Relaxed structures: NaLiRaSnSe4

Biaxial strain was applied to NaLiRaSnSe4 in the (001) plane. Positive strain is tensile. The atoms and the rest of the lattice relaxed, so that the only stress is the imposed one.

NaLiRaSnSe4 (I-4), relaxed in HSE06 (VASP):
{"group": "I-4", "cell": {"a": 7.372, "c": 8.652}, "sites": [["Li", "2d", 0, 0.5, 0.75], ["Na", "2c", 0, 0.5, 0.25], ["Ra", "2a", 0, 0, 0], ["Se", "8g", 0.1826, 0.7863, 0.6673], ["Sn", "2b", 0, 0, 0.5]]}

NaLiRaSnSe4 (I-4), relaxed in rSCAN (VASP):
{"group": "I-4", "cell": {"a": 7.383, "c": 8.653}, "sites": [["Li", "2d", 0, 0.5, 0.75], ["Na", "2c", 0, 0.5, 0.25], ["Ra", "2a", 0, 0, 0], ["Se", "8g", 0.184, 0.7865, 0.6672], ["Sn", "2b", 0, 0, 0.5]]}

NaLiRaSnSe4 (I-4), -0.8% biaxial strain in the (001) plane, relaxed in HSE06 (VASP):
{"group": "I-4", "cell": {"a": 7.314, "c": 8.723}, "sites": [["Li", "2d", 0, 0.5, 0.75], ["Na", "2c", 0, 0.5, 0.25], ["Ra", "2a", 0, 0, 0], ["Se", "8g", 0.1833, 0.7856, 0.6666], ["Sn", "2b", 0, 0, 0.5]]}

NaLiRaSnSe4 (I-4), -0.8% biaxial strain in the (001) plane, relaxed in PBEsol (VASP):
{"group": "I-4", "cell": {"a": 7.29, "c": 8.499}, "sites": [["Li", "2d", 0, 0.5, 0.75], ["Na", "2c", 0, 0.5, 0.25], ["Ra", "2a", 0, 0, 0], ["Se", "8g", 0.1852, 0.7824, 0.6703], ["Sn", "2b", 0, 0, 0.5]]}

NaLiRaSnSe4 (I-4), -0.8% biaxial strain in the (001) plane, relaxed in r2SCAN (VASP):
{"group": "I-4", "cell": {"a": 7.326, "c": 8.718}, "sites": [["Li", "2d", 0, 0.5, 0.75], ["Na", "2c", 0, 0.5, 0.25], ["Ra", "2a", 0, 0, 0], ["Se", "8g", 0.1846, 0.7852, 0.6666], ["Sn", "2b", 0, 0, 0.5]]}

NaLiRaSnSe4 (I-4), -1.6% biaxial strain in the (001) plane, relaxed in HSE06 (VASP):
{"group": "I-4", "cell": {"a": 7.255, "c": 8.808}, "sites": [["Li", "2d", 0, 0.5, 0.75], ["Na", "2c", 0, 0.5, 0.25], ["Ra", "2a", 0, 0, 0], ["Se", "8g", 0.1839, 0.7848, 0.6659], ["Sn", "2b", 0, 0, 0.5]]}

NaLiRaSnSe4 (I-4), -1.6% biaxial strain in the (001) plane, relaxed in PBEsol (VASP):
{"group": "I-4", "cell": {"a": 7.231, "c": 8.576}, "sites": [["Li", "2d", 0, 0.5, 0.75], ["Na", "2c", 0, 0.5, 0.25], ["Ra", "2a", 0, 0, 0], ["Se", "8g", 0.1857, 0.7818, 0.6698], ["Sn", "2b", 0, 0, 0.5]]}

NaLiRaSnSe4 (I-4), -1.6% biaxial strain in the (001) plane, relaxed in r2SCAN (VASP):
{"group": "I-4", "cell": {"a": 7.266, "c": 8.795}, "sites": [["Li", "2d", 0, 0.5, 0.75], ["Na", "2c", 0, 0.5, 0.25], ["Ra", "2a", 0, 0, 0], ["Se", "8g", 0.1852, 0.7846, 0.6661], ["Sn", "2b", 0, 0, 0.5]]}

NaLiRaSnSe4 (I-4), -2.4% biaxial strain in the (001) plane, relaxed in HSE06 (VASP):
{"group": "I-4", "cell": {"a": 7.196, "c": 8.904}, "sites": [["Li", "2d", 0, 0.5, 0.75], ["Na", "2c", 0, 0.5, 0.25], ["Ra", "2a", 0, 0, 0], ["Se", "8g", 0.1845, 0.7841, 0.6651], ["Sn", "2b", 0, 0, 0.5]]}

NaLiRaSnSe4 (I-4), -2.4% biaxial strain in the (001) plane, relaxed in PBEsol (VASP):
{"group": "I-4", "cell": {"a": 7.172, "c": 8.664}, "sites": [["Li", "2d", 0, 0.5, 0.75], ["Na", "2c", 0, 0.5, 0.25], ["Ra", "2a", 0, 0, 0], ["Se", "8g", 0.1862, 0.7812, 0.6691], ["Sn", "2b", 0, 0, 0.5]]}

NaLiRaSnSe4 (I-4), -2.4% biaxial strain in the (001) plane, relaxed in r2SCAN (VASP):
{"group": "I-4", "cell": {"a": 7.207, "c": 8.893}, "sites": [["Li", "2d", 0, 0.5, 0.75], ["Na", "2c", 0, 0.5, 0.25], ["Ra", "2a", 0, 0, 0], ["Se", "8g", 0.1855, 0.7841, 0.6655], ["Sn", "2b", 0, 0, 0.5]]}

NaLiRaSnSe4 (I-4), -2.4% biaxial strain in the (001) plane, relaxed in rSCAN (VASP):
{"group": "I-4", "cell": {"a": 7.206, "c": 8.892}, "sites": [["Li", "2d", 0, 0.5, 0.75], ["Na", "2c", 0, 0.5, 0.25], ["Ra", "2a", 0, 0, 0], ["Se", "8g", 0.1856, 0.7844, 0.6655], ["Sn", "2b", 0, 0, 0.5]]}

NaLiRaSnSe4 (I-4), -2.4% biaxial strain in the (001) plane, other dimensions held, relaxed in HSE06 (VASP):
{"group": "I-4", "cell": {"a": 7.196, "c": 8.649}, "sites": [["Li", "2d", 0, 0.5, 0.75], ["Na", "2c", 0, 0.5, 0.25], ["Ra", "2a", 0, 0, 0], ["Se", "8g", 0.1852, 0.7833, 0.6675], ["Sn", "2b", 0, 0, 0.5]]}

NaLiRaSnSe4 (I-4), -2.4% biaxial strain in the (001) plane, other dimensions held, relaxed in PBEsol (VASP):
{"group": "I-4", "cell": {"a": 7.172, "c": 8.431}, "sites": [["Li", "2d", 0, 0.5, 0.75], ["Na", "2c", 0, 0.5, 0.25], ["Ra", "2a", 0, 0, 0], ["Se", "8g", 0.1872, 0.7802, 0.671], ["Sn", "2b", 0, 0, 0.5]]}

NaLiRaSnSe4 (I-4), -2.4% biaxial strain in the (001) plane, other dimensions held, relaxed in r2SCAN (VASP):
{"group": "I-4", "cell": {"a": 7.207, "c": 8.646}, "sites": [["Li", "2d", 0, 0.5, 0.75], ["Na", "2c", 0, 0.5, 0.25], ["Ra", "2a", 0, 0, 0], ["Se", "8g", 0.1864, 0.7832, 0.6675], ["Sn", "2b", 0, 0, 0.5]]}
